Relaxed structures from a DFT study of these cases:
- tricarbonyl(trimethylenemethane)ruthenium adsorbed on a full inhibitor layer of butylamine (bound by BuNH2 → C4H11N*; 1.7 per nm²) on amorphous Si3N4 with 4.3 NH2 and 4.3 NH per nm²
- the reaction N-H* + Ru(tmm)(CO)3 → N-Ru(CO)3(tmm·H)* (Ru(tmm)(CO)3 = tricarbonyl(trimethylenemethane)ruthenium) at a full inhibitor layer of butylamine (bound by BuNH2 → C4H11N*; 1.7 per nm²) on amorphous Si3N4 with 4.3 NH2 and 4.3 NH per nm²
- the reaction Ru(tmm)(CO)3 → Ru(tmm)(CO)2* + CO (Ru(tmm)(CO)3 = tricarbonyl(trimethylenemethane)ruthenium) at a full inhibitor layer of butylamine (bound by BuNH2 → C4H11N*; 1.7 per nm²) on amorphous Si3N4 with 4.3 NH2 and 4.3 NH per nm²
- tricarbonyl(trimethylenemethane)ruthenium adsorbed on a full inhibitor layer of butylamine (bound by BuNH2 → C4H11N*; 1.7 per nm²), less one molecule per cell, on amorphous Si3N4 with 4.3 NH2 and 4.3 NH per nm²
- the reaction N-H* + Ru(tmm)(CO)3 → N-Ru(CO)3(tmm·H)* (Ru(tmm)(CO)3 = tricarbonyl(trimethylenemethane)ruthenium) at a full inhibitor layer of butylamine (bound by BuNH2 → C4H11N*; 1.7 per nm²), less one molecule per cell, on amorphous Si3N4 with 4.3 NH2 and 4.3 NH per nm²
- the reaction Ru(tmm)(CO)3 → Ru(tmm)(CO)2* + CO (Ru(tmm)(CO)3 = tricarbonyl(trimethylenemethane)ruthenium) at a full inhibitor layer of butylamine (bound by BuNH2 → C4H11N*; 1.7 per nm²), less one molecule per cell, on amorphous Si3N4 with 4.3 NH2 and 4.3 NH per nm²

They can include metastable forms and reference structures, such as a clean host or a free molecule. Learned potentials proposed many of the starting structures, and made any amorphous part.

A slab (C15H56N48O3RuSi31), relaxed in r2SCAN+rVV10 with the first 39 atoms held:
154
Lattice="10.7284 0 0 0.5929 10.8538 0 0 0 27.5" pbc="T T F"
H 2.188 4.547 6
H 5.754 2.33 6.18
H 10.494 4.261 6.169
H 3.997 7.335 6.398
H 6.981 8.052 6.417
H 3.483 2.948 6.589
H 6.258 10.457 6.727
H 5.228 4.859 6.786
Si 1.007 4.577 6.898
H 1.956 8.568 7.009
H 10.335 1.802 7.178
N 3.734 6.919 7.282
Si 5.192 1.868 7.478
N 3.711 2.662 7.536
N 8.811 6.255 7.483
H 2.967 10.382 7.474
N 5.474 0.144 7.553
H 8.732 0.884 7.605
H 11.187 8.916 7.608
N 0.959 6.191 7.706
Si 7.428 7.49 7.714
N 8.138 0.096 7.828
Si 4.791 5.75 7.882
Si 2.231 7.385 7.867
N 10.335 8.554 8.019
N 1.193 3.546 8.275
Si 10.277 6.88 8.401
N 3.258 10.443 8.433
Si 10.619 2.415 8.501
N 6.178 6.616 8.522
Si 6.697 0.455 8.707
N 6.376 2.136 8.839
Si 2.889 3.427 8.774
Si 9.291 9.658 8.783
Si 8.696 4.95 8.914
N 7.897 8.588 8.904
N 9.094 3.269 8.985
N 3.942 4.813 9.137
N 2.371 7.853 9.543
Si 2.181 0.78 9.612
N 0.466 1.072 9.58
Si 3.491 9.257 9.632
Si 7.556 2.979 9.77
N 9.799 5.961 9.774
N 7.283 4.703 9.939
N 3.041 2.232 10.01
N 5.02 8.674 10.042
Si 6.712 8.976 10.099
Si 6.467 6.216 10.215
N 7.03 10.661 10.277
N 9.6 10.368 10.441
N 3.247 10.52 10.827
Si 3.941 5.057 10.851
Si 10.544 0.05 11.004
Si 1.944 7.05 11.118
N 8.111 2.121 11.165
N 5.055 6.256 11.23
N 7.092 7.629 11.159
Si 7.719 0.375 11.306
N 2.319 5.307 11.31
Si 10.02 5.661 11.418
Si 4.71 7.911 11.618
Si 3.595 2.381 11.665
H 5.557 3.646 11.741
N 4.552 3.755 11.747
N 10.548 4.026 11.686
N 11.082 6.956 11.802
N 0.919 9.527 11.911
Si 9.535 2.645 12.122
N 3.047 7.924 12.158
N 10.531 1.241 12.291
Si 4.126 10.59 12.292
N 4.501 1.123 12.395
Si 1.416 4.19 12.365
N 8.659 5.821 12.438
N 2.171 2.64 12.614
H 6.137 9.538 12.646
Si 7.853 7.292 12.668
Si 10.615 8.383 12.67
N 5.16 9.239 12.682
N 7.222 0.178 12.901
H 8.444 5.032 13.037
N 8.977 8.49 13.087
Si 2.172 9.097 13.217
H 8.595 9.449 13.214
Si 1.233 1.311 13.306
Si 5.942 1.114 13.367
N 2.836 10.718 13.464
N 8.994 3.102 13.719
H 5.391 3.322 13.84
H 6.023 6.437 13.921
H 7.04 3.102 13.975
N 1.202 4.781 13.984
N 6.734 7.156 13.989
N 6.125 2.662 14.066
H 0.954 5.763 14.067
N 0.878 8.349 14.104
H 9.682 3.7 14.17
H 8.832 2.299 14.318
H 3.531 6.447 14.302
H 4.395 8.621 14.423
H 1.988 4.592 14.593
H 5.97 10.003 14.661
N 3.459 8.449 14.805
N 5.334 0.14 14.916
N 0.767 1.614 14.948
H 7.163 7.126 14.904
H 4.34 0.349 15.038
H 0.545 8.775 14.957
H 0.467 2.558 15.158
C 3.316 7.04 15.196
H 8.028 0.26 15.275
H 2.261 6.881 15.417
H 9.459 6.833 15.513
H 1.488 1.356 15.609
H 3.308 9.063 15.601
H 7.674 5.093 15.72
H 4.185 4.51 15.786
H 8.033 9.585 15.867
C 8.083 10.654 16.11
C 6.083 0.361 16.191
H 5.227 6.746 16.155
C 9.993 6.302 16.295
H 6.097 1.44 16.36
C 4.167 6.582 16.367
C 8.273 4.621 16.49
H 11.013 6.629 16.456
H 10.814 10.673 16.507
C 9.665 4.94 16.571
C 3.922 5.106 16.67
H 7.946 3.632 16.79
H 2.849 4.951 16.836
H 6.123 10.733 17.002
H 10.165 9.147 17.145
H 3.935 7.182 17.257
C 10.244 10.224 17.326
C 8.857 10.85 17.406
H 8.354 1.069 17.616
C 10.352 4.359 17.68
H 5.782 4.708 17.701
O 6.765 8.151 17.845
H 0.65 4.648 17.869
C 4.709 4.603 17.871
H 10.066 3.367 18.011
C 7.545 7.32 17.982
H 4.505 3.549 18.074
Ru 8.857 5.958 18.199
H 8.297 10.42 18.245
H 10.803 10.363 18.253
H 4.46 5.169 18.772
C 10.017 6.98 19.327
C 7.945 4.984 19.573
O 10.748 7.588 19.964
O 7.399 4.363 20.364

A slab (C15H56N48O3RuSi31), relaxed in r2SCAN+rVV10 with the first 39 atoms held:
154
Lattice="10.7284 0 0 0.5929 10.8538 0 0 0 27.5" pbc="T T F"
H 2.188 4.547 6
H 5.754 2.33 6.18
H 10.494 4.261 6.169
H 3.997 7.335 6.398
H 6.981 8.052 6.417
H 3.483 2.948 6.589
H 6.258 10.457 6.727
H 5.228 4.859 6.786
Si 1.007 4.577 6.898
H 1.956 8.568 7.009
H 10.335 1.802 7.178
N 3.734 6.919 7.282
Si 5.192 1.868 7.478
N 3.711 2.662 7.536
N 8.811 6.255 7.483
H 2.967 10.382 7.474
N 5.474 0.144 7.553
H 8.732 0.884 7.605
H 11.187 8.916 7.608
N 0.959 6.191 7.706
Si 7.428 7.49 7.714
N 8.138 0.096 7.828
Si 4.791 5.75 7.882
Si 2.231 7.385 7.867
N 10.335 8.554 8.019
N 1.193 3.546 8.275
Si 10.277 6.88 8.401
N 3.258 10.443 8.433
Si 10.619 2.415 8.501
N 6.178 6.616 8.522
Si 6.697 0.455 8.707
N 6.376 2.136 8.839
Si 2.889 3.427 8.774
Si 9.291 9.658 8.783
Si 8.696 4.95 8.914
N 7.897 8.588 8.904
N 9.094 3.269 8.985
N 3.942 4.813 9.137
N 2.371 7.853 9.543
Si 2.182 0.782 9.604
N 0.472 1.078 9.582
Si 3.485 9.254 9.634
Si 7.553 2.985 9.765
N 9.801 5.962 9.775
N 7.279 4.702 9.935
N 3.049 2.229 10.004
N 5.017 8.691 10.048
Si 6.711 8.967 10.101
Si 6.464 6.222 10.221
N 7.045 10.661 10.286
N 9.628 10.382 10.422
Si 3.926 5.069 10.85
N 3.234 10.524 10.824
Si 10.57 0.047 11.019
Si 1.922 7.075 11.147
Si 7.766 0.38 11.25
N 8.091 2.124 11.176
N 5.045 6.258 11.22
N 7.068 7.634 11.161
N 2.31 5.32 11.32
Si 10.007 5.683 11.431
H 5.555 3.643 11.645
Si 4.72 7.909 11.627
Si 3.595 2.393 11.654
N 4.555 3.763 11.744
N 10.536 4.034 11.687
N 11.068 6.967 11.843
N 0.901 9.524 11.936
Si 9.538 2.654 12.13
N 3.052 7.939 12.17
N 10.534 1.252 12.292
Si 4.116 10.595 12.283
N 4.516 1.125 12.374
Si 1.406 4.196 12.351
N 8.628 5.817 12.419
N 2.176 2.652 12.602
H 6.138 9.521 12.619
Si 7.879 7.337 12.679
Si 10.53 8.418 12.726
N 5.159 9.256 12.684
N 7.263 0.22 12.898
H 8.34 5.011 12.955
N 8.919 8.553 13.09
Si 2.143 9.117 13.223
Si 1.24 1.329 13.312
H 8.171 10.133 13.267
Si 5.912 1.135 13.374
N 2.84 10.741 13.453
N 8.99 3.078 13.737
H 5.471 3.366 13.751
H 6.059 6.3 13.802
N 6.671 7.099 13.922
N 6.154 2.671 14.032
H 7.107 3.048 13.985
N 1.188 4.747 13.993
H 0.86 5.703 14.081
N 0.83 8.523 14.136
H 9.632 3.741 14.162
H 8.967 2.261 14.342
H 4.354 8.726 14.351
H 2.015 4.626 14.564
H 2.813 6.568 14.618
H 5.981 9.993 14.656
N 3.451 8.541 14.804
N 5.359 0.136 14.898
N 0.78 1.684 14.942
H 7.017 7.126 14.87
H 0.862 7.884 14.911
H 4.364 0.346 15.024
H 0.634 2.664 15.153
H 8.106 0.375 15.344
H 4.43 6.746 15.28
C 3.419 7.156 15.311
H 9.232 6.752 15.401
H 7.393 5.04 15.486
H 1.392 1.277 15.634
H 3.313 9.209 15.555
H 8.096 9.639 15.702
H 4.146 4.555 16.028
C 8.119 10.668 16.082
C 6.115 0.366 16.172
H 6.115 1.443 16.343
C 9.626 6.276 16.295
C 7.858 4.63 16.374
C 9.226 4.947 16.64
H 10.609 6.604 16.611
H 10.82 10.684 16.555
H 7.469 3.675 16.708
H 1.823 5.194 16.651
C 2.877 7.073 16.729
H 1.935 7.631 16.796
H 10.208 9.093 16.979
H 6.157 10.729 16.977
C 3.885 4.744 17.073
O 6.14 8.188 17.125
C 2.656 5.638 17.207
C 10.247 10.135 17.306
H 3.578 7.578 17.404
C 8.839 10.704 17.423
H 3.716 3.774 17.546
H 4.758 5.198 17.549
C 6.919 7.417 17.472
H 8.289 0.884 17.787
C 9.718 4.469 17.894
Ru 8.192 6.115 18.021
H 10.707 4.767 18.218
H 8.264 10.141 18.169
H 9.36 3.516 18.263
H 2.342 5.666 18.255
H 10.776 10.175 18.261
C 9.175 7.237 19.226
C 7.079 5.255 19.318
O 9.794 7.897 19.925
O 6.426 4.7 20.077

A slab (C15H56N48O3RuSi31), relaxed in r2SCAN+rVV10 with the first 39 atoms held:
154
Lattice="10.7284 0 0 0.5929 10.8538 0 0 0 27.5" pbc="T T F"
H 2.188 4.547 6
H 5.754 2.33 6.18
H 10.494 4.261 6.169
H 3.997 7.335 6.398
H 6.981 8.052 6.417
H 3.483 2.948 6.589
H 6.258 10.457 6.727
H 5.228 4.859 6.786
Si 1.007 4.577 6.898
H 1.956 8.568 7.009
H 10.335 1.802 7.178
N 3.734 6.919 7.282
Si 5.192 1.868 7.478
N 3.711 2.662 7.536
N 8.811 6.255 7.483
H 2.967 10.382 7.474
N 5.474 0.144 7.553
H 8.732 0.884 7.605
H 11.187 8.916 7.608
N 0.959 6.191 7.706
Si 7.428 7.49 7.714
N 8.138 0.096 7.828
Si 4.791 5.75 7.882
Si 2.231 7.385 7.867
N 10.335 8.554 8.019
N 1.193 3.546 8.275
Si 10.277 6.88 8.401
N 3.258 10.443 8.433
Si 10.619 2.415 8.501
N 6.178 6.616 8.522
Si 6.697 0.455 8.707
N 6.376 2.136 8.839
Si 2.889 3.427 8.774
Si 9.291 9.658 8.783
Si 8.696 4.95 8.914
N 7.897 8.588 8.904
N 9.094 3.269 8.985
N 3.942 4.813 9.137
N 2.371 7.853 9.543
Si 2.181 0.78 9.611
N 0.466 1.072 9.581
Si 3.491 9.257 9.632
Si 7.556 2.978 9.771
N 9.802 5.961 9.777
N 7.281 4.702 9.935
N 3.044 2.231 10.007
N 5.019 8.676 10.045
Si 6.711 8.975 10.098
Si 6.463 6.214 10.212
N 7.031 10.66 10.276
N 9.602 10.37 10.44
Si 3.936 5.062 10.849
N 3.247 10.519 10.824
Si 10.544 0.054 11.01
Si 1.937 7.058 11.127
N 8.113 2.121 11.167
N 5.052 6.258 11.229
N 7.09 7.623 11.151
Si 7.719 0.373 11.308
N 2.314 5.312 11.303
Si 10.016 5.661 11.423
Si 4.705 7.912 11.621
Si 3.599 2.383 11.66
H 5.556 3.654 11.73
N 4.551 3.76 11.746
N 10.546 4.027 11.699
N 11.077 6.95 11.829
N 0.917 9.524 11.908
Si 9.533 2.641 12.13
N 3.045 7.927 12.166
N 10.537 1.244 12.294
Si 4.129 10.597 12.287
N 4.509 1.126 12.386
Si 1.421 4.188 12.351
N 8.645 5.807 12.431
N 2.174 2.644 12.604
Si 7.843 7.28 12.657
Si 10.605 8.395 12.679
N 5.157 9.24 12.687
H 6.136 9.536 12.656
N 7.222 0.178 12.902
H 8.438 5.023 13.038
N 8.963 8.476 13.071
Si 2.163 9.117 13.218
H 8.588 9.428 13.239
Si 1.24 1.321 13.312
Si 5.945 1.119 13.365
N 2.842 10.731 13.454
N 8.987 3.091 13.728
H 5.391 3.327 13.824
H 6.037 6.4 13.925
H 7.038 3.103 13.988
N 1.249 4.78 13.983
H 0.985 5.758 14.043
N 6.724 7.142 13.98
N 6.12 2.666 14.066
N 0.827 8.538 14.117
H 9.679 3.679 14.185
H 8.843 2.276 14.318
H 3.641 6.483 14.442
H 4.345 8.703 14.393
H 2.09 4.638 14.528
H 5.944 10.011 14.654
N 3.423 8.508 14.805
N 5.336 0.147 14.915
N 0.785 1.661 14.945
H 7.168 7.129 14.888
H 0.826 7.927 14.914
H 4.35 0.381 15.053
H 8.021 0.091 15.218
H 0.605 2.63 15.174
C 3.399 7.124 15.297
H 1.409 1.265 15.635
H 9.416 6.756 15.633
H 2.376 6.878 15.591
H 3.254 9.164 15.562
H 7.466 5.186 15.771
H 7.972 9.484 15.921
H 4.8 4.822 15.992
C 8.08 10.563 16.093
C 6.111 0.343 16.179
H 5.337 7.26 16.176
H 6.181 1.421 16.333
C 9.906 6.123 16.366
H 10.798 10.374 16.41
C 8.027 4.612 16.499
H 10.957 6.326 16.539
C 4.352 6.88 16.457
H 2.375 4.806 16.643
C 9.444 4.785 16.567
H 7.607 3.644 16.746
C 4.462 5.41 16.855
H 6.135 10.757 17.004
H 10.082 8.996 17.247
H 4.028 7.471 17.324
C 10.237 10.078 17.299
C 3.163 4.824 17.399
C 8.899 10.805 17.353
H 8.476 1.03 17.463
C 10.086 4.073 17.625
H 5.248 5.309 17.611
H 3.306 3.797 17.741
H 0.411 4.244 17.808
H 9.704 3.098 17.903
O 6.892 8.183 18.123
H 2.797 5.41 18.247
C 7.593 7.276 18.178
H 10.841 10.288 18.185
H 8.333 10.49 18.236
Ru 8.77 5.78 18.266
C 10.055 6.603 19.422
C 7.781 4.818 19.593
O 10.862 7.087 20.074
O 7.182 4.213 20.357

A slab (C8H50N48Si31), relaxed in r2SCAN+rVV10 with the first 39 atoms held:
137
Lattice="10.7284 0 0 0.5929 10.8538 0 0 0 27.5" pbc="T T F"
H 2.188 4.547 6
H 5.754 2.33 6.18
H 10.494 4.261 6.169
H 3.997 7.335 6.398
H 6.981 8.052 6.417
H 3.483 2.948 6.589
H 6.258 10.457 6.727
H 5.228 4.859 6.786
Si 1.007 4.577 6.898
H 1.956 8.568 7.009
H 10.335 1.802 7.178
N 3.734 6.919 7.282
Si 5.192 1.868 7.478
N 3.711 2.662 7.536
N 8.811 6.255 7.483
H 2.967 10.382 7.474
N 5.474 0.144 7.553
H 8.732 0.884 7.605
H 11.187 8.916 7.608
N 0.959 6.191 7.706
Si 7.428 7.49 7.714
N 8.138 0.096 7.828
Si 4.791 5.75 7.882
Si 2.231 7.385 7.867
N 10.335 8.554 8.019
N 1.193 3.546 8.275
Si 10.277 6.88 8.401
N 3.258 10.443 8.433
Si 10.619 2.415 8.501
N 6.178 6.616 8.522
Si 6.697 0.455 8.707
N 6.376 2.136 8.839
Si 2.889 3.427 8.774
Si 9.291 9.658 8.783
Si 8.696 4.95 8.914
N 7.897 8.588 8.904
N 9.094 3.269 8.985
N 3.942 4.813 9.137
N 2.371 7.853 9.543
Si 2.18 0.78 9.611
N 0.466 1.072 9.583
Si 3.49 9.257 9.631
Si 7.557 2.978 9.772
N 9.805 5.958 9.775
N 7.281 4.702 9.936
N 3.044 2.231 10.007
N 5.019 8.679 10.042
Si 6.711 8.976 10.098
Si 6.46 6.214 10.212
N 7.032 10.66 10.277
N 9.602 10.372 10.44
Si 3.935 5.06 10.849
N 3.247 10.518 10.824
Si 10.543 0.056 11.012
Si 1.94 7.058 11.127
N 8.113 2.124 11.17
N 5.048 6.258 11.225
N 7.079 7.626 11.155
Si 7.72 0.374 11.31
N 2.314 5.311 11.305
Si 10.022 5.66 11.42
Si 4.708 7.913 11.615
Si 3.599 2.382 11.659
H 5.557 3.651 11.727
N 4.552 3.758 11.744
N 10.549 4.026 11.702
N 11.081 6.951 11.825
N 0.917 9.526 11.909
Si 9.532 2.645 12.137
N 3.048 7.928 12.166
N 10.536 1.246 12.297
Si 4.13 10.593 12.287
N 4.508 1.123 12.383
Si 1.422 4.19 12.356
N 8.657 5.809 12.427
N 2.177 2.646 12.608
Si 7.841 7.274 12.657
Si 10.604 8.394 12.676
N 5.162 9.235 12.689
H 6.14 9.537 12.653
N 7.221 0.181 12.903
H 8.423 5.013 13.009
N 8.961 8.472 13.058
Si 2.16 9.116 13.217
H 8.585 9.421 13.236
Si 1.242 1.321 13.312
Si 5.943 1.121 13.363
N 2.843 10.729 13.454
N 8.985 3.098 13.737
H 5.386 3.33 13.819
H 5.966 6.432 13.777
H 7.031 3.107 13.998
N 1.248 4.79 13.989
H 0.996 5.772 14.037
N 6.719 7.084 13.977
N 6.113 2.668 14.061
N 0.826 8.531 14.114
H 9.679 3.683 14.194
H 8.841 2.28 14.323
H 4.343 8.719 14.398
H 2.092 4.651 14.532
H 3.648 6.494 14.463
H 5.925 10.015 14.653
H 7.194 6.754 14.809
N 3.423 8.518 14.812
N 5.324 0.152 14.911
N 0.792 1.665 14.946
H 0.824 7.915 14.908
H 4.34 0.397 15.043
H 0.639 2.641 15.168
H 8.576 10.84 15.213
C 3.419 7.14 15.317
H 1.411 1.26 15.633
H 2.405 6.889 15.638
H 3.247 9.181 15.562
H 4.894 4.881 15.924
H 7.887 9.426 15.97
C 8.039 10.505 16.105
C 6.098 0.346 16.175
H 5.371 7.326 16.153
H 6.214 1.423 16.305
H 10.767 10.339 16.37
C 4.405 6.91 16.454
H 2.488 4.792 16.686
C 4.574 5.435 16.815
H 6.098 10.806 17.007
H 10.075 8.956 17.215
H 4.076 7.47 17.34
C 10.223 10.038 17.267
C 8.884 10.762 17.344
H 8.464 0.987 17.439
C 3.318 4.794 17.395
H 5.39 5.339 17.537
H 3.502 3.757 17.682
H 10.841 10.252 18.142
H 8.339 10.455 18.245
H 2.983 5.332 18.287

A slab (C8H50N48Si31), relaxed in r2SCAN+rVV10 with the first 39 atoms held:
137
Lattice="10.7284 0 0 0.5929 10.8538 0 0 0 27.5" pbc="T T F"
H 2.188 4.547 6
H 5.754 2.33 6.18
H 10.494 4.261 6.169
H 3.997 7.335 6.398
H 6.981 8.052 6.417
H 3.483 2.948 6.589
H 6.258 10.457 6.727
H 5.228 4.859 6.786
Si 1.007 4.577 6.898
H 1.956 8.568 7.009
H 10.335 1.802 7.178
N 3.734 6.919 7.282
Si 5.192 1.868 7.478
N 3.711 2.662 7.536
N 8.811 6.255 7.483
H 2.967 10.382 7.474
N 5.474 0.144 7.553
H 8.732 0.884 7.605
H 11.187 8.916 7.608
N 0.959 6.191 7.706
Si 7.428 7.49 7.714
N 8.138 0.096 7.828
Si 4.791 5.75 7.882
Si 2.231 7.385 7.867
N 10.335 8.554 8.019
N 1.193 3.546 8.275
Si 10.277 6.88 8.401
N 3.258 10.443 8.433
Si 10.619 2.415 8.501
N 6.178 6.616 8.522
Si 6.697 0.455 8.707
N 6.376 2.136 8.839
Si 2.889 3.427 8.774
Si 9.291 9.658 8.783
Si 8.696 4.95 8.914
N 7.897 8.588 8.904
N 9.094 3.269 8.985
N 3.942 4.813 9.137
N 2.371 7.853 9.543
Si 2.182 0.781 9.602
N 0.472 1.082 9.584
Si 3.485 9.252 9.629
Si 7.555 2.984 9.77
N 9.804 5.96 9.776
N 7.279 4.701 9.934
N 3.043 2.232 10.005
N 5.018 8.691 10.04
Si 6.711 8.969 10.102
Si 6.463 6.219 10.221
N 7.045 10.662 10.29
N 9.624 10.393 10.422
Si 3.923 5.07 10.847
N 3.24 10.521 10.814
Si 10.568 0.058 11.013
Si 1.924 7.076 11.141
N 8.097 2.125 11.185
N 5.043 6.255 11.219
N 7.052 7.637 11.169
Si 7.761 0.382 11.261
N 2.308 5.323 11.312
Si 10.01 5.685 11.433
Si 3.593 2.397 11.65
Si 4.725 7.909 11.618
H 5.552 3.653 11.661
N 4.55 3.768 11.744
N 10.544 4.038 11.712
N 11.072 6.971 11.841
N 0.908 9.523 11.898
Si 9.545 2.655 12.143
N 3.055 7.938 12.161
N 4.514 1.124 12.349
N 10.542 1.248 12.306
Si 4.123 10.588 12.266
Si 1.417 4.212 12.367
N 8.627 5.823 12.412
N 2.186 2.666 12.615
H 6.142 9.512 12.636
Si 7.879 7.34 12.68
Si 10.525 8.432 12.698
N 5.162 9.248 12.684
N 7.252 0.229 12.92
H 8.368 5.03 12.982
N 8.915 8.571 13.057
Si 2.14 9.121 13.19
Si 1.27 1.341 13.315
H 8.156 10.136 13.278
Si 5.89 1.143 13.372
N 2.847 10.734 13.43
N 8.973 3.091 13.741
H 5.438 3.369 13.778
H 6.054 6.318 13.759
H 7.085 3.081 13.948
N 6.145 2.681 14.007
N 1.23 4.802 14.001
H 0.958 5.778 14.048
N 6.695 7.081 13.958
N 0.815 8.568 14.112
H 9.643 3.704 14.198
H 8.855 2.271 14.326
H 4.348 8.687 14.396
H 2.053 4.666 14.575
H 3.623 6.506 14.575
H 5.961 10.032 14.729
H 4.199 0.303 14.841
H 7.15 6.87 14.839
N 3.423 8.54 14.819
N 5.221 0.18 14.883
H 0.82 7.937 14.895
N 0.971 1.767 14.958
H 0.691 2.725 15.124
H 4.056 4.458 15.395
C 3.355 7.19 15.382
H 0.401 1.129 15.497
H 7.701 9.066 15.462
H 3.268 9.243 15.536
H 7.8 0.586 15.653
H 2.318 6.971 15.652
H 10.062 9.489 15.97
C 5.731 0.578 16.231
H 5.608 4.529 16.217
H 5.636 1.661 16.285
H 5.278 7.139 16.34
C 7.169 0.143 16.433
C 4.529 4.468 16.38
C 7.957 9.485 16.441
C 4.228 6.991 16.613
C 9.398 9.101 16.744
H 4.313 3.503 16.841
H 9.522 8.016 16.755
H 5.083 0.117 16.982
C 4.031 5.616 17.249
H 7.276 9.038 17.178
H 3.976 7.767 17.347
H 7.506 0.565 17.386
H 2.965 5.479 17.467
H 9.715 9.489 17.717
H 4.546 5.588 18.214

A slab (C15H56N48O3RuSi31), relaxed in r2SCAN+rVV10 with the first 39 atoms held:
154
Lattice="10.7284 0 0 0.5929 10.8538 0 0 0 27.5" pbc="T T F"
H 2.188 4.547 6
H 5.754 2.33 6.18
H 10.494 4.261 6.169
H 3.997 7.335 6.398
H 6.981 8.052 6.417
H 3.483 2.948 6.589
H 6.258 10.457 6.727
H 5.228 4.859 6.786
Si 1.007 4.577 6.898
H 1.956 8.568 7.009
H 10.335 1.802 7.178
N 3.734 6.919 7.282
Si 5.192 1.868 7.478
N 3.711 2.662 7.536
N 8.811 6.255 7.483
H 2.967 10.382 7.474
N 5.474 0.144 7.553
H 8.732 0.884 7.605
H 11.187 8.916 7.608
N 0.959 6.191 7.706
Si 7.428 7.49 7.714
N 8.138 0.096 7.828
Si 4.791 5.75 7.882
Si 2.231 7.385 7.867
N 10.335 8.554 8.019
N 1.193 3.546 8.275
Si 10.277 6.88 8.401
N 3.258 10.443 8.433
Si 10.619 2.415 8.501
N 6.178 6.616 8.522
Si 6.697 0.455 8.707
N 6.376 2.136 8.839
Si 2.889 3.427 8.774
Si 9.291 9.658 8.783
Si 8.696 4.95 8.914
N 7.897 8.588 8.904
N 9.094 3.269 8.985
N 3.942 4.813 9.137
N 2.371 7.853 9.543
Si 2.187 0.781 9.609
N 0.475 1.074 9.581
Si 3.487 9.254 9.637
Si 7.55 2.99 9.763
N 9.805 5.96 9.771
N 7.277 4.703 9.929
N 3.038 2.237 10.021
N 5.019 8.691 10.046
Si 6.711 8.97 10.102
Si 6.459 6.219 10.22
N 7.046 10.665 10.29
N 9.626 10.384 10.414
Si 3.92 5.065 10.846
N 3.253 10.528 10.83
Si 10.567 0.043 11.004
Si 1.93 7.068 11.136
Si 7.771 0.387 11.247
N 8.094 2.131 11.172
N 5.041 6.249 11.218
N 7.042 7.637 11.169
N 2.302 5.314 11.298
Si 10.02 5.684 11.423
Si 4.737 7.906 11.626
Si 3.586 2.386 11.675
H 5.534 3.662 11.742
N 4.529 3.763 11.75
N 10.55 4.032 11.682
N 11.077 6.971 11.831
N 0.906 9.527 11.924
Si 9.539 2.668 12.114
N 3.06 7.933 12.156
N 10.518 1.25 12.279
Si 4.126 10.587 12.302
N 4.511 1.126 12.414
Si 1.413 4.212 12.368
N 8.636 5.825 12.392
N 2.163 2.643 12.646
Si 7.881 7.335 12.676
Si 10.524 8.422 12.699
N 5.164 9.247 12.701
H 6.145 9.509 12.67
N 7.29 0.255 12.905
H 8.382 5.034 12.966
N 8.912 8.572 13.047
Si 2.149 9.086 13.216
Si 1.232 1.304 13.278
H 8.167 10.154 13.261
Si 5.936 1.169 13.38
N 2.826 10.731 13.452
N 8.986 3.144 13.705
H 6.036 6.289 13.663
H 7.057 3.217 13.802
H 5.392 3.379 13.802
N 6.168 2.745 13.936
N 6.681 7.031 13.92
N 1.222 4.809 13.972
H 0.998 5.789 14.082
N 0.813 8.522 14.123
H 9.596 3.8 14.186
H 8.64 2.427 14.329
H 4.345 8.71 14.38
H 1.91 4.515 14.65
H 10.488 2.144 14.807
H 3.872 6.497 14.769
H 7.104 6.77 14.804
N 3.422 8.532 14.799
H 6.097 10.089 14.794
N 0.589 1.572 14.93
H 3.493 2.283 14.943
H 0.848 7.841 14.865
N 5.522 0.243 14.974
H 4.568 0.488 15.247
H 0.235 0.657 15.221
H 8.778 10.403 15.365
C 3.465 7.224 15.476
H 3.268 9.247 15.504
H 2.448 6.905 15.722
H 5.594 5.036 15.828
H 9.428 7.998 15.789
H 7.028 8.656 15.758
C 3.432 2.735 15.927
H 2.863 0.156 15.966
H 6.754 1.565 16.039
H 3.793 3.751 15.995
C 6.423 0.533 16.156
C 8.165 10.404 16.272
H 5.262 7.755 16.511
C 7.684 8.989 16.569
C 8.817 7.982 16.694
H 8.441 6.965 16.83
C 4.289 7.318 16.755
C 0.813 9.768 16.812
C 2.859 0.617 16.949
Ru 1.438 2.345 16.859
C 0.791 4.104 16.904
C 5.676 5.192 16.907
H 5.792 0.483 17.046
O 0.47 5.207 17.031
C 3.44 1.915 17.095
H 6.61 5.73 17.09
H 8.805 10.76 17.085
H 5.763 4.207 17.37
H 3.571 5.402 17.398
H 3.785 8.021 17.425
O 1.344 8.943 17.374
C 4.498 5.983 17.465
H 7.078 8.999 17.483
H 9.449 8.202 17.556
H 3.374 10.82 17.81
C 10.813 1.727 18.002
C 3.063 2.579 18.316
H 3.392 3.596 18.483
H 4.663 6.158 18.531
O 10.022 1.365 18.761
H 2.952 1.976 19.21
